Relaxed point defects in Li3NbSe4 (Pna21)

Each is one defect in a periodic cell, named by the atoms that it adds and removes. Nearby atoms may have rearranged, and its site needn't be the most stable one. Unless it was free, the lattice is the bulk crystal's, which may come from another functional.

Nb in place of one Se atom (Li24Nb9Se31, charge +2, atomic moments summing to 2.3 μB), relaxed in r2SCAN+rVV10:
64
Lattice="0 6.6252 -8.2363 0 -6.6252 -8.2363 -14.2672 0 0" pbc="T T T"
Se -13.537 -1.288 -14.521
Nb -13.011 1.045 -14.521
Se -8.104 1.394 -14.537
Li -2.378 0.916 -12.749
Li -9.502 2.494 -12.749
Li -11.942 -1.156 -12.587
Li -7.1 0.003 -12.461
Se -11.811 1.466 -12.485
Se -4.8 1.596 -12.502
Se -2.159 -1.731 -12.4
Se -9.464 -1.567 -12.36
Li -4.699 -2.38 -12.35
Li -13.92 2.983 -12.047
Nb -1.01 -0.899 -10.483
Se -1.207 1.521 -10.529
Se -8.49 -4.813 -10.419
Nb -8.34 -2.401 -10.402
Se -13.042 -1.861 -10.427
Se -6.092 -1.44 -10.419
Se -8.488 1.807 -10.427
Nb -8.341 4.218 -10.44
Se -13.04 4.753 -10.377
Li -10.756 -0.091 -10.154
Li -13.905 -3.632 -8.75
Li -4.713 -2.506 -8.586
Li -14.217 3.053 -8.614
Se -2.23 -1.626 -8.503
Li -4.702 4.243 -8.483
Se -9.463 5.053 -8.478
Se -9.423 -1.604 -8.422
Li -2.641 0.99 -8.418
Se -2.161 4.899 -8.41
Se -11.809 -5.163 -8.319
Se -4.812 -5.049 -8.35
Li -7.159 -0.051 -8.301
Se -12.107 1.392 -8.349
Se -5.028 1.677 -8.346
Li -9.761 2.446 -8.152
Li -11.937 5.465 -8.215
Li -2.387 -5.706 -8.063
Li -9.497 -4.137 -8.094
Nb -5.845 -4.302 -6.308
Se -0.749 -4.103 -6.286
Se -5.81 -1.901 -6.315
Nb -0.88 -1.207 -6.287
Nb -13.18 0.738 -6.287
Se -8.294 1.447 -6.286
Se -1.258 1.515 -6.29
Nb -6.049 2.399 -6.295
Se -5.977 4.804 -6.293
Li -9.783 2.454 -4.442
Se -5.01 1.681 -4.25
Se -9.422 -1.601 -4.18
Li -7.203 0.07 -4.173
Se -12.117 1.394 -4.218
Se -2.226 -1.622 -4.066
Li -2.624 0.998 -4.15
Li -4.725 -2.479 -4.038
Li -14.216 3.063 -3.95
Li -10.793 -0.137 -2.447
Se -6.092 -1.446 -2.18
Nb -1.004 -0.896 -2.087
Se -1.195 1.524 -2.034
Li -7.108 -0.012 -0.132

Nb in place of one Li atom (Li23Nb9Se32, charge +4), loosely relaxed in r2SCAN+rVV10:
64
Lattice="0 6.6252 -8.2363 0 -6.6252 -8.2363 -14.2672 0 0" pbc="T T T"
Nb -13.178 0.856 -14.681
Se -8.226 1.4 -14.551
Se -12.061 1.5 -12.68
Li -9.61 2.476 -12.683
Se -9.329 -1.534 -12.46
Li -2.505 1.066 -12.536
Se -4.938 1.573 -12.488
Li -14.253 3.033 -12.457
Li -11.786 -1.099 -12.351
Li -7.176 0.112 -12.377
Li -4.638 -2.39 -12.316
Se -2.141 -1.527 -12.29
Li -0.115 -3.346 -12.183
Se -8.361 1.883 -10.455
Se -8.349 -4.681 -10.427
Nb -8.316 -2.281 -10.403
Se -6.046 -1.417 -10.392
Nb -8.311 4.284 -10.427
Se -13.18 4.629 -10.371
Se -13.147 -1.889 -10.305
Nb -1.067 -0.847 -10.276
Se -1.079 1.642 -10.198
Li -4.836 4.115 -8.585
Li -11.598 5.764 -8.629
Li -4.64 -2.495 -8.528
Li -11.693 -0.781 -8.544
Se -4.928 -5.058 -8.375
Se -12.121 -4.972 -8.412
Se -5.007 1.598 -8.37
Se -2.199 4.722 -8.412
Se -9.35 -1.597 -8.335
Se -2.176 -1.6 -8.31
Se -12.076 1.902 -8.336
Nb -14.237 3.363 -8.331
Se -9.29 4.957 -8.328
Li -7.095 6.515 -8.273
Li -2.555 -5.808 -8.168
Li -9.611 -4.17 -8.199
Li -14.239 -3.175 -8.21
Li -7.08 -0.147 -8.198
Li -2.648 0.932 -8.186
Li -9.396 2.424 -8.179
Se -13.141 4.983 -6.567
Se -1.091 2.025 -6.379
Se -1.111 -4.769 -6.347
Nb -5.959 -4.342 -6.319
Se -5.935 -1.941 -6.31
Se -12.984 -1.294 -6.252
Nb -5.958 2.352 -6.287
Se -5.877 4.753 -6.314
Nb -13.057 1.064 -6.224
Se -8.2 1.381 -6.244
Li -2.619 0.67 -4.515
Li -9.521 2.545 -4.45
Se -2.204 -1.875 -4.289
Se -4.884 1.653 -4.254
Se -9.374 -1.582 -4.205
Se -12.062 1.847 -4.214
Li -4.777 -2.49 -4.057
Li -7.172 0.134 -4.115
Li -11.691 -0.718 -4.041
Nb -1.226 -1.059 -2.292
Se -1.331 1.298 -2.273
Se -6.068 -1.371 -2.204

Nb in place of one Li atom (Li23Nb9Se32, charge +2), loosely relaxed in r2SCAN+rVV10:
64
Lattice="0 6.6252 -8.2363 0 -6.6252 -8.2363 -14.2672 0 0" pbc="T T T"
Nb -13.153 0.854 -14.67
Se -8.19 1.444 -14.54
Li -9.615 2.483 -12.684
Li -2.512 1.094 -12.55
Se -12.056 1.457 -12.642
Se -9.341 -1.586 -12.474
Se -4.931 1.627 -12.463
Li -14.23 3.074 -12.468
Li -11.797 -1.167 -12.4
Li -7.173 0.1 -12.385
Li -4.664 -2.417 -12.304
Se -2.171 -1.517 -12.307
Li -0.133 -3.403 -12.169
Se -8.368 1.893 -10.472
Se -8.423 -4.737 -10.425
Nb -8.34 -2.34 -10.422
Se -6.077 -1.439 -10.405
Nb -8.334 4.289 -10.425
Se -13.106 4.578 -10.395
Se -13.17 -1.869 -10.315
Nb -1.101 -0.855 -10.285
Se -1.12 1.623 -10.2
Li -4.666 -2.514 -8.575
Li -4.811 4.162 -8.553
Li -11.621 5.756 -8.644
Li -11.724 -0.736 -8.523
Se -12.081 -4.954 -8.386
Se -9.388 -1.606 -8.379
Se -4.992 1.631 -8.391
Se -12.037 1.92 -8.395
Nb -14.253 3.332 -8.355
Se -2.225 4.721 -8.356
Se -4.877 -5.061 -8.324
Se -2.211 -1.624 -8.324
Se -9.304 4.953 -8.322
Li -7.097 6.551 -8.264
Li -2.505 -5.847 -8.195
Li -9.588 -4.163 -8.171
Li -14.216 -3.153 -8.185
Li -7.09 -0.169 -8.219
Li -9.426 2.412 -8.193
Li -2.642 0.93 -8.129
Se -13.126 5.008 -6.565
Se -1.091 -4.775 -6.346
Nb -5.925 -4.282 -6.299
Se -5.835 -1.885 -6.323
Se -13.08 -1.226 -6.317
Nb -13.116 1.165 -6.315
Se -8.185 1.379 -6.258
Se -1.159 2.069 -6.35
Nb -5.939 2.345 -6.299
Se -5.904 4.743 -6.289
Li -2.521 0.662 -4.428
Li -9.556 2.499 -4.449
Se -4.833 1.633 -4.287
Se -12.081 1.883 -4.276
Se -2.175 -1.9 -4.223
Se -9.424 -1.577 -4.189
Li -11.775 -0.696 -4.11
Li -7.168 0.136 -4.111
Li -4.731 -2.444 -4.049
Se -6.083 -1.376 -2.196
Nb -1.155 -1.145 -2.2
Se -1.212 1.246 -2.205

Nb in place of one Li atom (Li23Nb9Se32, charge +3, atomic moments summing to 0.9 μB), loosely relaxed in r2SCAN+rVV10:
64
Lattice="0 6.6252 -8.2363 0 -6.6252 -8.2363 -14.2672 0 0" pbc="T T T"
Nb -13.179 0.858 -14.684
Se -8.182 1.426 -14.551
Se -12.058 1.494 -12.687
Li -9.581 2.463 -12.699
Li -2.518 1.065 -12.549
Se -4.924 1.599 -12.488
Li -14.245 3.046 -12.467
Se -9.347 -1.562 -12.449
Li -11.778 -1.117 -12.365
Li -7.172 0.098 -12.384
Li -4.683 -2.383 -12.293
Se -2.159 -1.533 -12.281
Li -0.124 -3.36 -12.175
Se -8.363 1.883 -10.464
Se -8.436 -4.733 -10.428
Nb -8.343 -2.336 -10.4
Se -6.087 -1.431 -10.388
Nb -8.326 4.277 -10.431
Se -13.162 4.629 -10.383
Se -13.151 -1.885 -10.304
Nb -1.074 -0.849 -10.277
Se -1.083 1.638 -10.205
Li -4.657 -2.487 -8.564
Li -4.863 4.126 -8.575
Li -11.597 5.751 -8.62
Li -11.678 -0.785 -8.539
Se -12.114 -4.972 -8.408
Se -4.903 -5.034 -8.37
Se -4.993 1.613 -8.365
Se -2.217 4.726 -8.431
Se -9.367 -1.626 -8.331
Se -2.177 -1.595 -8.31
Se -12.055 1.901 -8.326
Nb -14.24 3.359 -8.337
Se -9.303 4.95 -8.33
Li -7.101 6.56 -8.283
Li -2.56 -5.806 -8.185
Li -9.591 -4.18 -8.169
Li -14.225 -3.153 -8.192
Li -7.081 -0.184 -8.189
Li -2.648 0.946 -8.189
Li -9.373 2.422 -8.178
Se -13.142 4.99 -6.565
Se -1.11 -4.763 -6.355
Se -1.108 2.02 -6.374
Nb -5.925 -4.289 -6.317
Se -5.834 -1.892 -6.308
Se -12.991 -1.292 -6.256
Nb -5.947 2.356 -6.282
Se -5.897 4.753 -6.304
Nb -13.075 1.071 -6.241
Se -8.187 1.377 -6.244
Li -2.632 0.663 -4.508
Li -9.518 2.54 -4.451
Se -2.195 -1.882 -4.273
Se -9.385 -1.606 -4.216
Se -4.874 1.672 -4.244
Se -12.071 1.859 -4.238
Li -7.174 0.139 -4.106
Li -4.776 -2.49 -4.041
Li -11.677 -0.706 -4.045
Nb -1.205 -1.067 -2.282
Se -1.313 1.293 -2.272
Se -6.083 -1.372 -2.202

Nb in place of one Li atom (Li23Nb9Se32, charge +1, atomic moments summing to 0.8 μB), loosely relaxed in r2SCAN+rVV10:
64
Lattice="0 6.6252 -8.2363 0 -6.6252 -8.2363 -14.2672 0 0" pbc="T T T"
Nb -13.123 0.86 -14.671
Se -8.186 1.448 -14.535
Li -9.637 2.477 -12.678
Se -12.024 1.44 -12.633
Se -9.35 -1.596 -12.466
Li -2.471 1.099 -12.54
Se -4.923 1.633 -12.465
Li -14.196 3.127 -12.487
Li -11.843 -1.185 -12.434
Li -7.174 0.099 -12.384
Li -4.653 -2.419 -12.307
Se -2.215 -1.504 -12.31
Li -0.151 -3.446 -12.166
Se -8.379 1.895 -10.463
Se -13.097 4.571 -10.476
Se -8.416 -4.742 -10.42
Nb -8.342 -2.344 -10.422
Se -6.079 -1.443 -10.405
Nb -8.344 4.291 -10.431
Se -13.192 -1.861 -10.332
Nb -1.135 -0.864 -10.285
Se -1.11 1.591 -10.228
Li -11.707 5.731 -8.677
Li -4.64 -2.511 -8.574
Li -4.77 4.155 -8.554
Li -11.758 -0.714 -8.542
Se -12.059 -4.943 -8.397
Se -9.395 -1.604 -8.389
Se -4.961 1.612 -8.368
Se -12.014 1.915 -8.385
Nb -14.259 3.323 -8.361
Se -2.251 4.723 -8.365
Se -9.333 4.984 -8.351
Se -4.867 -5.065 -8.311
Se -2.225 -1.623 -8.306
Li -7.102 6.557 -8.274
Li -2.47 -5.876 -8.183
Li -9.606 -4.167 -8.169
Li -14.204 -3.134 -8.169
Li -7.088 -0.171 -8.216
Li -9.475 2.431 -8.188
Li -2.557 0.961 -8.084
Se -13.142 5.041 -6.542
Se -1.071 -4.776 -6.339
Nb -5.919 -4.281 -6.295
Se -5.837 -1.885 -6.325
Se -13.076 -1.245 -6.343
Nb -13.128 1.162 -6.324
Se -8.184 1.394 -6.267
Se -1.168 2.076 -6.259
Nb -5.932 2.343 -6.298
Se -5.901 4.742 -6.294
Li -2.482 0.682 -4.421
Li -9.584 2.48 -4.442
Se -4.843 1.628 -4.281
Se -12.07 1.867 -4.282
Se -2.186 -1.883 -4.22
Se -9.417 -1.578 -4.201
Li -4.697 -2.432 -4.052
Li -11.809 -0.712 -4.112
Li -7.171 0.138 -4.112
Se -6.088 -1.391 -2.195
Nb -1.142 -1.148 -2.19
Se -1.209 1.256 -2.174

One interstitial Li atom (Li49Nb16Se64, charge +1), relaxed in r2SCAN+rVV10:
129
Lattice="0 13.2504 8.2363 0 13.2504 -8.2363 -14.2672 0 8.2363" pbc="T T T"
Se -1.084 15.151 -6.291
Li -2.485 14.09 -4.439
Se -4.895 14.9 -4.271
Se -2.241 11.536 -4.216
Li -0.038 9.818 -4.125
Li -0.066 16.446 -4.127
Nb -1.204 5.672 -2.187
Se -1.244 8.072 -2.202
Se -6.088 11.856 -2.183
Nb -1.209 12.293 -2.188
Se -1.267 14.694 -2.198
Se -8.328 15.135 -2.24
Nb -1.202 18.924 -2.194
Se -1.237 21.323 -2.202
Li -4.626 17.394 -0.396
Li -4.668 10.823 -0.319
Li -11.823 12.4 -0.318
Se -9.384 11.681 -0.159
Se -2.244 18.212 -0.151
Se -2.246 4.961 -0.142
Se -4.904 8.264 -0.089
Se -2.249 11.572 -0.147
Se -4.873 14.827 -0.106
Se -12.082 14.956 -0.104
Li -9.676 15.612 -0.097
Se -4.856 21.528 -0.108
Li -2.455 7.534 0.05
Li -7.117 13.149 -0.018
Li -9.598 9.102 0.066
Li -2.413 14.127 0.063
Li -2.423 20.776 0.053
Se -5.89 4.781 1.918
Se -8.199 8.072 1.939
Se -1.056 8.536 1.944
Nb -5.952 9.026 1.928
Se -5.921 11.43 1.919
Se -13.049 11.805 1.919
Nb -13.106 14.203 1.933
Se -8.205 14.912 1.941
Se -1.046 15.164 1.941
Nb -5.849 15.587 1.937
Li -8.262 17.611 1.921
Se -5.733 17.998 1.943
Se -8.165 21.24 1.917
Se -1.041 21.776 1.943
Nb -5.927 22.233 1.921
Li -2.481 7.489 3.797
Li -9.623 9.131 3.775
Li -2.421 14.068 3.778
Li -2.452 20.724 3.788
Li -9.596 22.358 3.772
Li -9.705 15.652 3.945
Se -2.237 4.927 4.009
Se -9.353 5.031 4.001
Li -7.154 6.75 4.044
Se -12.015 8.309 3.979
Se -4.902 8.298 3.959
Se -2.236 11.524 4.025
Se -9.371 11.706 4.027
Se -4.856 14.822 3.974
Se -12.08 14.909 3.988
Se -2.231 18.17 4.017
Se -4.865 21.534 3.958
Se -12.015 21.578 3.963
Li -7.162 0.111 4.07
Li -4.665 4.217 4.147
Li -0.037 9.826 4.107
Li -7.182 13.373 4.095
Li -0.038 16.445 4.11
Se -9.438 18.286 4.061
Li -11.827 5.741 4.172
Li -4.686 10.866 4.161
Li -11.845 12.344 4.165
Li -11.886 19.022 4.176
Li -7.143 20.123 4.183
Li -4.683 24.106 4.167
Li -4.619 17.381 4.275
Nb -8.313 4.281 6.014
Se -6.076 5.234 6.041
Se -8.427 8.518 6.029
Nb -1.2 12.294 6.049
Se -1.256 14.695 6.031
Se -8.399 21.78 6.047
Nb -8.343 24.181 6.042
Se -13.218 4.73 6.058
Nb -8.345 10.926 6.053
Se -13.221 11.357 6.065
Se -6.092 11.848 6.066
Se -8.325 15.141 6.067
Nb -8.308 17.538 6.071
Se -13.217 17.98 6.063
Se -6.07 18.484 6.065
Li -11.867 5.825 7.897
Li -7.146 6.92 7.861
Li -4.648 10.837 7.924
Li -11.81 12.425 7.904
Li -4.647 17.427 7.935
Li -11.804 19.044 7.908
Se -9.454 5.006 8.026
Se -12.036 8.367 8.134
Se -2.235 11.582 8.095
Se -9.38 11.657 8.09
Se -4.899 14.868 8.143
Se -12.03 14.982 8.134
Se -9.358 18.252 8.093
Se -12.021 21.6 8.138
Li -14.248 3.443 8.231
Li -14.237 10.076 8.228
Li -7.091 13.148 8.233
Li -14.231 16.695 8.224
Li -7.083 19.799 8.237
Li -14.23 23.306 8.215
Li -9.613 9.1 8.323
Li -2.455 14.145 8.281
Li -9.598 15.675 8.299
Se -13.019 5.208 10.149
Nb -13.069 7.61 10.164
Se -5.92 11.381 10.158
Se -13.019 11.825 10.15
Nb -13.06 14.225 10.166
Se -8.189 14.679 10.172
Nb -5.94 15.627 10.165
Se -13.007 18.443 10.152
Nb -13.053 20.844 10.169
Li -9.621 15.713 12.008
Se -9.37 11.67 12.242
Se -12.023 14.936 12.214
Li -11.822 12.367 12.406
Se -13.213 11.356 14.294

One Li vacancy (Li47Nb16Se64, charge -1), loosely relaxed in r2SCAN+rVV10:
127
Lattice="0 13.2504 8.2363 0 13.2504 -8.2363 -14.2672 0 8.2363" pbc="T T T"
Se -1.067 15.177 -6.288
Li -2.455 14.108 -4.448
Se -4.876 14.887 -4.294
Se -2.243 11.545 -4.211
Li -0.029 9.845 -4.144
Li -0.04 16.435 -4.118
Nb -1.19 5.671 -2.172
Se -1.242 8.073 -2.199
Se -6.087 11.858 -2.19
Nb -1.215 12.294 -2.176
Se -1.266 14.694 -2.176
Nb -1.204 18.929 -2.177
Se -1.246 21.33 -2.194
Li -4.723 10.829 -0.293
Li -11.76 12.517 -0.316
Li -7.306 13.535 -0.306
Li -4.67 17.393 -0.31
Se -9.376 11.62 -0.158
Se -2.245 4.966 -0.135
Se -4.898 8.245 -0.091
Se -2.263 11.558 -0.145
Se -4.889 14.845 -0.11
Se -2.25 18.215 -0.138
Se -4.89 21.473 -0.121
Se -11.941 15.054 0.035
Li -7.105 19.69 0
Li -2.462 7.538 0.052
Li -9.567 9.057 0.056
Li -2.47 14.131 0.075
Li -2.454 20.783 0.058
Se -5.881 4.759 1.906
Se -8.196 8.014 1.95
Se -1.06 8.538 1.947
Se -12.986 11.82 1.905
Se -8.168 14.734 1.9
Nb -5.926 15.588 1.934
Se -5.846 18.001 1.942
Se -8.176 21.311 1.932
Se -1.053 21.781 1.948
Nb -5.921 22.238 1.907
Nb -5.94 8.959 1.952
Se -5.92 11.347 1.957
Nb -13.068 14.23 1.95
Se -1.06 15.147 1.958
Li -9.662 15.786 3.66
Li -2.476 7.482 3.8
Li -9.599 9.098 3.783
Li -2.493 14.101 3.809
Li -2.467 20.719 3.801
Li -9.593 22.344 3.796
Se -4.874 21.521 3.948
Se -2.25 4.919 4.039
Se -4.891 8.229 3.99
Se -12.023 8.315 3.977
Se -2.243 11.533 4.042
Se -9.383 11.66 4.007
Se -12.042 14.938 4.016
Se -4.891 14.867 3.991
Se -2.231 18.161 4.04
Se -9.378 18.333 4.01
Se -12.023 21.578 3.969
Se -9.402 5.032 4.102
Li -7.193 6.693 4.143
Li -0.033 9.833 4.117
Li -7.182 13.409 4.053
Li -0.033 16.446 4.127
Li -7.15 19.998 4.086
Li -7.219 0.239 4.178
Li -4.71 4.209 4.186
Li -11.812 5.743 4.196
Li -4.694 10.802 4.181
Li -11.823 12.384 4.171
Li -4.675 17.42 4.172
Li -11.826 19.003 4.186
Li -4.703 24.1 4.159
Se -8.445 1.822 6.003
Se -8.375 8.511 6.022
Nb -8.344 10.91 6.034
Se -1.24 14.698 6.044
Se -8.423 15.143 5.991
Nb -8.349 17.538 6.026
Se -8.362 21.754 6.041
Nb -8.334 24.158 6.042
Nb -8.363 4.217 6.123
Se -13.204 4.733 6.087
Se -6.097 5.159 6.086
Se -13.224 11.368 6.07
Se -6.091 11.844 6.055
Nb -1.195 12.298 6.061
Se -13.217 17.992 6.08
Se -6.083 18.453 6.051
Li -4.657 10.785 7.891
Li -11.798 12.42 7.915
Li -4.657 17.419 7.9
Li -11.79 19.033 7.929
Li -11.719 5.726 7.959
Se -12.03 8.32 8.143
Se -9.392 11.618 8.078
Se -2.242 11.584 8.102
Se -4.894 14.857 8.117
Se -9.378 18.246 8.081
Se -9.332 4.947 8.166
Li -14.229 10.059 8.222
Li -7.102 13.136 8.214
Se -12.036 14.979 8.151
Li -14.241 16.697 8.24
Li -7.092 19.762 8.213
Se -12.025 21.59 8.153
Li -14.203 3.411 8.253
Li -9.581 9.036 8.271
Li -2.443 14.161 8.307
Li -9.583 15.685 8.264
Li -14.196 23.36 8.266
Se -5.872 11.389 10.124
Nb -5.931 15.608 10.146
Se -13.041 5.194 10.184
Nb -13.074 7.592 10.173
Se -13.023 11.816 10.162
Nb -13.071 14.217 10.177
Se -8.189 14.684 10.151
Se -13.016 18.439 10.171
Nb -13.067 20.84 10.177
Li -9.586 15.746 12.033
Se -9.371 11.648 12.243
Se -12.019 14.937 12.209
Li -11.801 12.366 12.414
Se -13.2 11.383 14.317
